Relaxed surfaces of TiB (Cmcm)

Miller indices refer to the conventional cell with roughly a = 3.3 Å, b = 8.5 Å, c = 3.0 Å. A slab's termination, or an adsorbate's site, needn't be the most stable one. Unless it was free, the lattice is the bulk crystal's, which may come from another functional.

A (111) slab (14 B and 14 Ti atoms), relaxed in r2SCAN:
28
Lattice="4.4768 0 0 -1.2005 4.3793 0 0 0 28.4791" pbc="T T F"
B 2.952 4.184 7.478
Ti 1.908 0.422 7.558
Ti -0.382 2.192 8.018
B 1.903 2.943 8.172
B 0.842 3.572 9.506
Ti 3.074 4.294 9.728
Ti 2.045 1.645 10.129
B -0.205 2.34 10.328
B 3.242 3.007 11.671
Ti 1.007 3.706 11.856
Ti -0.037 1.064 12.315
B 2.205 1.762 12.495
B 1.17 2.437 13.824
Ti 3.406 3.135 14.009
Ti 2.372 0.502 14.471
B 0.132 1.201 14.655
B 3.574 1.875 15.984
Ti 1.338 2.573 16.164
Ti -0.906 4.311 16.623
B 2.537 0.63 16.808
B 1.507 1.298 18.151
Ti 3.733 1.993 18.35
Ti 1.504 3.722 18.751
B 0.46 0.066 18.973
B 3.875 0.694 20.307
Ti 1.683 1.446 20.461
Ti -0.606 3.215 20.921
B 1.626 3.832 21.001

A (010) slab (8 B and 8 Ti atoms), relaxed in r2SCAN:
16
Lattice="3.0483 0 0 0 3.2786 0 0 0 29.84" pbc="T T F"
Ti 0.762 0 7.426
B 2.286 1.639 8.092
B 0.762 1.639 9.058
Ti 2.286 0 9.777
Ti 0.762 1.639 11.579
B 2.286 0 12.31
B 0.762 0 13.292
Ti 2.286 1.639 14.029
Ti 0.762 0 15.811
B 2.286 1.639 16.548
B 0.762 1.639 17.53
Ti 2.286 0 18.261
Ti 0.762 1.639 20.063
B 2.286 0 20.782
B 0.762 0 21.748
Ti 2.286 1.639 22.414

A (131) slab (14 B and 14 Ti atoms), relaxed in r2SCAN:
28
Lattice="4.4768 0 0 0.8751 5.3987 0 0 0 25.8421" pbc="T T F"
Ti 2.881 4.71 7.418
B 0.873 1.286 7.713
B 5.189 5.314 7.882
Ti 3.092 1.796 8.025
Ti 0.867 3.283 9.007
B 4.117 5.297 9.298
B 3.086 3.822 9.509
Ti 1.023 0.468 9.806
Ti 3.236 1.874 10.873
B 2.042 3.891 11.021
B 1.004 2.453 11.299
Ti 4.293 4.473 11.482
Ti 1.175 0.497 12.598
B 4.448 2.537 12.791
B 3.406 1.057 13.051
Ti 2.202 3.096 13.244
Ti 4.436 4.519 14.36
B 2.374 1.141 14.543
B 2.211 5.101 14.821
Ti 4.619 1.719 14.969
Ti 2.355 3.125 16.036
B 1.166 5.17 16.333
B 4.613 3.695 16.545
Ti 2.511 0.311 16.835
Ti 4.762 1.797 17.817
B 3.54 3.678 17.96
B 2.505 2.307 18.129
Ti 1.371 4.282 18.424

A (121) slab (22 B and 22 Ti atoms), relaxed in r2SCAN:
44
Lattice="4.4768 0 0 -0.3254 9.5742 0 0 0 25.0995" pbc="T T F"
B 2.949 3.448 7.501
Ti 4.083 1.458 7.587
Ti 0.692 4.024 7.726
B 1.9 2.148 7.932
B 1.758 7.677 8.493
Ti 2.899 5.628 8.555
Ti 3.984 8.245 8.71
B 0.715 6.297 8.884
B 0.837 2.369 9.332
Ti 2.062 0.327 9.4
Ti 3.094 3.028 9.721
B 4.281 0.956 9.803
B 4.126 6.623 10.318
Ti 0.844 4.605 10.506
Ti 1.882 7.271 10.696
B 3.073 5.239 10.843
B 3.241 1.295 11.275
Ti 4.111 8.857 11.504
Ti 1.011 1.942 11.639
B 1.878 9.5 11.817
B 2.045 5.586 12.293
Ti 3.241 3.547 12.463
Ti -0.189 6.232 12.636
B 1.007 4.192 12.806
B 1.174 0.279 13.282
Ti 2.041 7.836 13.46
Ti 3.417 0.922 13.595
B -0.189 8.483 13.824
B -0.021 4.539 14.256
Ti 1.17 2.508 14.403
Ti 2.208 5.173 14.594
B 3.402 3.155 14.781
B 3.247 8.823 15.296
Ti -0.042 6.75 15.378
Ti 0.99 9.452 15.699
B 2.215 7.41 15.767
B 2.337 3.481 16.216
Ti 3.545 1.533 16.389
Ti 0.152 4.151 16.545
B 1.294 2.101 16.607
B 1.152 7.63 17.167
Ti 2.36 5.754 17.373
Ti 3.446 8.32 17.512
B 0.103 6.33 17.598

A (130) slab (14 B and 14 Ti atoms), relaxed in r2SCAN:
28
Lattice="3.0483 0 0 0 6.4898 0 0 0 28.2867" pbc="T T F"
Ti 0.762 1.78 7.63
B 0.762 4.084 7.564
Ti 2.286 5.775 7.831
B 2.286 3.473 8.057
B 0.762 0.066 9.468
Ti 0.762 4.204 9.786
Ti 2.286 1.784 9.976
B 2.286 5.924 10.207
B 0.762 2.529 11.638
Ti 0.762 0.179 11.847
Ti 2.286 4.247 12.154
B 2.286 1.886 12.377
B 0.762 5.015 13.768
Ti 0.762 2.653 13.994
Ti 2.286 0.237 14.293
B 2.286 4.366 14.519
B 0.762 1.005 15.91
Ti 0.762 5.134 16.133
Ti 2.286 2.711 16.44
B 2.286 0.362 16.649
B 0.762 3.457 18.08
Ti 0.762 1.107 18.31
Ti 2.286 5.176 18.501
B 2.286 2.824 18.819
B 0.762 5.907 20.23
Ti 0.762 3.605 20.456
Ti 2.286 1.111 20.656
B 2.286 5.297 20.723

A (001) slab (10 B and 10 Ti atoms), relaxed in r2SCAN:
20
Lattice="3.2786 0 0 1.6393 4.2347 0 0 0 28.4175" pbc="T T F"
Ti 1.639 3.143 7.296
B 1.639 0.454 7.44
Ti 3.279 1.243 8.855
B 3.279 3.722 8.879
B 1.639 0.5 10.396
Ti 1.639 3.011 10.399
Ti 3.279 1.221 11.921
B 3.279 3.744 11.924
B 1.639 0.493 13.448
Ti 1.639 3.022 13.444
Ti 3.279 1.213 14.973
B 3.279 3.742 14.97
B 1.639 0.491 16.494
Ti 1.639 3.014 16.497
Ti 3.279 1.223 18.018
B 3.279 3.735 18.022
B 1.639 0.512 19.539
Ti 1.639 2.991 19.563
B 3.279 3.78 20.977
Ti 3.279 1.092 21.122

A (150) slab (14 B and 14 Ti atoms), relaxed in r2SCAN:
28
Lattice="3.0483 0 0 0 9.2257 0 0 0 24.6097" pbc="T T F"
Ti 2.286 0.103 7.519
B 0.762 7.662 7.534
Ti 0.762 5.392 8.11
B 2.286 7.14 8.175
B 0.762 1.181 8.917
Ti 2.286 2.984 8.944
B 2.286 0.753 9.742
Ti 0.762 8.203 9.708
B 0.762 4.116 10.319
Ti 2.286 5.916 10.427
Ti 0.762 1.894 11.135
B 2.286 3.678 11.19
B 0.762 7.023 11.88
Ti 2.286 8.816 11.999
Ti 0.762 4.774 12.61
B 2.286 6.567 12.73
B 0.762 0.685 13.42
Ti 2.286 2.47 13.474
Ti 0.762 7.674 14.183
B 2.286 0.247 14.291
B 0.762 3.611 14.868
Ti 2.286 5.386 14.902
Ti 0.762 1.379 15.665
B 2.286 3.183 15.693
B 0.762 6.449 16.434
Ti 2.286 8.197 16.5
Ti 0.762 4.261 17.09
B 2.286 5.927 17.076

A (120) slab (16 B and 16 Ti atoms), relaxed in r2SCAN:
32
Lattice="3.0483 0 0 0 10.711 0 0 0 24.8746" pbc="T T F"
Ti 0.762 9.759 7.56
B 0.762 1.295 7.804
B 2.286 0.633 8.151
Ti 2.286 2.962 8.392
Ti 0.762 5.469 8.657
B 0.762 7.768 8.997
B 2.286 7.02 9.465
Ti 2.286 9.37 9.777
Ti 0.762 1.054 10.028
B 0.762 3.419 10.142
B 2.286 2.656 10.749
Ti 2.286 5.002 10.987
Ti 0.762 7.412 11.256
B 0.762 9.756 11.541
B 2.286 8.976 12.12
Ti 2.286 0.621 12.368
Ti 0.762 3.056 12.507
B 0.762 5.411 12.755
B 2.286 4.631 13.334
Ti 2.286 6.976 13.619
Ti 0.762 9.385 13.887
B 0.762 1.02 14.126
B 2.286 0.257 14.732
Ti 2.286 2.622 14.847
Ti 0.762 5.018 15.097
B 0.762 7.367 15.41
B 2.286 6.62 15.878
Ti 2.286 8.918 16.218
Ti 0.762 0.715 16.482
B 0.762 3.043 16.723
B 2.286 2.382 17.071
Ti 2.286 4.628 17.314

A (100) slab (14 B and 14 Ti atoms), relaxed in r2SCAN:
28
Lattice="3.0483 0 0 0 8.4693 0 0 0 24.5358" pbc="T T F"
Ti 0.762 1.202 7.394
Ti 2.286 7.268 7.394
B 0.762 3.825 7.554
B 2.286 4.644 7.554
B 2.286 0.492 8.971
Ti 2.286 2.965 8.998
Ti 0.762 5.504 8.998
B 0.762 7.977 8.971
Ti 0.762 1.208 10.632
B 0.762 3.749 10.632
B 2.286 4.721 10.632
Ti 2.286 7.261 10.632
B 2.286 0.497 12.268
Ti 2.286 3.011 12.268
Ti 0.762 5.458 12.268
B 0.762 7.973 12.268
Ti 0.762 1.208 13.904
B 0.762 3.749 13.904
B 2.286 4.721 13.904
Ti 2.286 7.261 13.904
Ti 2.286 2.965 15.537
Ti 0.762 5.504 15.537
B 2.286 0.492 15.565
B 0.762 7.977 15.565
B 0.762 3.825 16.982
B 2.286 4.644 16.982
Ti 0.762 1.202 17.142
Ti 2.286 7.268 17.142

A (110) slab (10 B and 10 Ti atoms), relaxed in r2SCAN:
20
Lattice="3.0483 0 0 0 4.5409 0 0 0 29.108" pbc="T T F"
Ti 0.762 3.408 7.52
B 0.762 1.008 8.353
B 2.286 0.191 8.546
Ti 2.286 2.366 9.516
Ti 0.762 0.05 10.432
B 0.762 2.244 11.327
B 2.286 1.322 11.669
Ti 2.286 3.506 12.587
Ti 0.762 1.235 13.462
B 0.762 3.421 14.375
B 2.286 2.497 14.733
Ti 2.286 0.142 15.646
Ti 0.762 2.412 16.521
B 0.762 0.055 17.439
B 2.286 3.674 17.781
Ti 2.286 1.327 18.676
Ti 0.762 3.552 19.592
B 0.762 1.186 20.562
B 2.286 0.37 20.755
Ti 2.286 2.51 21.588
